Relaxed crystal structures

Tb4N2Se3 (C2/m), relaxed in PBE:
{"group": "C2/m", "cell": {"a": 13.408, "b": 3.95, "c": 10.339, "beta": 129.51}, "sites": [["Tb", "4i", 0.2428, 0, 0.3595], ["Tb", "4i", 0.4423, 0, 0.152], ["N", "4i", 0.3518, 0, 0.6374], ["Se", "2a", 0, 0, 0], ["Se", "4i", 0.1669, 0, 0.7732]]}

Sm4N2S3 (C2/m), relaxed in PBE:
{"group": "C2/m", "cell": {"a": 13.28, "b": 3.934, "c": 10.154, "beta": 128.64}, "sites": [["Sm", "4i", 0.2431, 0, 0.352], ["Sm", "4i", 0.4366, 0, 0.1443], ["N", "4i", 0.3544, 0, 0.6393], ["S", "2a", 0, 0, 0], ["S", "4i", 0.1706, 0, 0.7822]]}

La4N2S3 (C2/m), relaxed in PBE:
{"group": "C2/m", "cell": {"a": 13.809, "b": 4.094, "c": 10.609, "beta": 130.4}, "sites": [["La", "4i", 0.2503, 0, 0.3561], ["La", "4i", 0.4373, 0, 0.1419], ["N", "4i", 0.3506, 0, 0.642], ["S", "2a", 0, 0, 0], ["S", "4i", 0.1656, 0, 0.7793]]}

La2S3 (Pnma), no spin, relaxed in PBE:
{"group": "Pnma", "cell": {"a": 7.625, "b": 4.163, "c": 15.892}, "sites": [["La", "4c", 0.1463, 0.25, 0.2051], ["La", "4c", 0.7641, 0.25, 0.5439], ["S", "4c", 0.0119, 0.25, 0.3906], ["S", "4c", 0.1456, 0.25, 0.7804], ["S", "4c", 0.8715, 0.25, 0.9326]]}

La2Y2N2S3 (C2/m), relaxed in PBE:
{"group": "C2/m", "cell": {"a": 13.772, "b": 3.938, "c": 9.904, "beta": 128.4}, "sites": [["Y", "4i", 0.2311, 0, 0.3455], ["La", "4i", 0.4387, 0, 0.1601], ["N", "4i", 0.3546, 0, 0.6338], ["S", "2a", 0, 0, 0], ["S", "4i", 0.1816, 0, 0.7748]]}

La2Y2N2S3 (C2/m), no spin, relaxed in PBE:
{"group": "C2/m", "cell": {"a": 13.099, "b": 3.964, "c": 10.589, "beta": 131.81}, "sites": [["La", "4i", 0.2651, 0, 0.3676], ["Y", "4i", 0.4368, 0, 0.1298], ["N", "4i", 0.3484, 0, 0.6472], ["S", "2a", 0, 0, 0], ["S", "4i", 0.1538, 0, 0.7846]]}

Ca2Y2S5 (C2/m), relaxed in PBE:
{"group": "C2/m", "cell": {"a": 13.619, "b": 3.983, "c": 9.838, "beta": 121.14}, "sites": [["Y", "4i", 0.2101, 0, 0.3036], ["Ca", "4i", 0.4053, 0, 0.1146], ["S", "4i", 0.3817, 0, 0.6101], ["S", "2a", 0, 0, 0], ["S", "4i", 0.2069, 0, 0.8065]]}

Ca2Y2S5 (C2/m), relaxed in PBE:
{"group": "C2/m", "cell": {"a": 13.13, "b": 4.001, "c": 10.272, "beta": 121.2}, "sites": [["Ca", "4i", 0.2252, 0, 0.3197], ["Y", "4i", 0.4102, 0, 0.1127], ["S", "4i", 0.3919, 0, 0.6278], ["S", "2a", 0, 0, 0], ["S", "4i", 0.1997, 0, 0.8235]]}

Ba2Y2S5 (C2/m), relaxed in PBE:
{"group": "C2/m", "cell": {"a": 13.145, "b": 4.175, "c": 11.46, "beta": 122.39}, "sites": [["Ba", "4i", 0.257, 0, 0.331], ["Y", "4i", 0.4106, 0, 0.097], ["S", "4i", 0.4018, 0, 0.6496], ["S", "2a", 0, 0, 0], ["S", "4i", 0.1932, 0, 0.8447]]}

Ca2Sc2S5 (C2/m), relaxed in PBE:
{"group": "C2/m", "cell": {"a": 13.504, "b": 3.813, "c": 9.304, "beta": 120.63}, "sites": [["Sc", "4i", 0.2031, 0, 0.3041], ["Ca", "4i", 0.4055, 0, 0.1246], ["S", "4i", 0.3766, 0, 0.5985], ["S", "2a", 0, 0, 0], ["S", "4i", 0.2141, 0, 0.7987]]}

Ba2La2S5 (C2/m), relaxed in PBE:
{"group": "C2/m", "cell": {"a": 15.375, "b": 4.338, "c": 10.519, "beta": 121.81}, "sites": [["La", "4i", 0.2067, 0, 0.2988], ["Ba", "4i", 0.4103, 0, 0.1334], ["S", "4i", 0.3667, 0, 0.6059], ["S", "2a", 0, 0, 0], ["S", "4i", 0.2171, 0, 0.8069]]}

Y4N2S3 (C2/m), relaxed in PBE:
{"group": "C2/m", "cell": {"a": 12.941, "b": 3.835, "c": 9.87, "beta": 128.34}, "sites": [["Y", "4i", 0.2396, 0, 0.3514], ["Y", "4i", 0.4368, 0, 0.146], ["N", "4i", 0.3566, 0, 0.6386], ["S", "2a", 0, 0, 0], ["S", "4i", 0.1738, 0, 0.784]]}

Ca2La2S5 (C2/m), relaxed in PBE:
{"group": "C2/m", "cell": {"a": 13.948, "b": 4.166, "c": 10.154, "beta": 120.51}, "sites": [["Ca", "4i", 0.2141, 0, 0.3149], ["La", "4i", 0.4115, 0, 0.1262], ["S", "4i", 0.3835, 0, 0.6174], ["S", "2a", 0, 0, 0], ["S", "4i", 0.2065, 0, 0.8186]]}
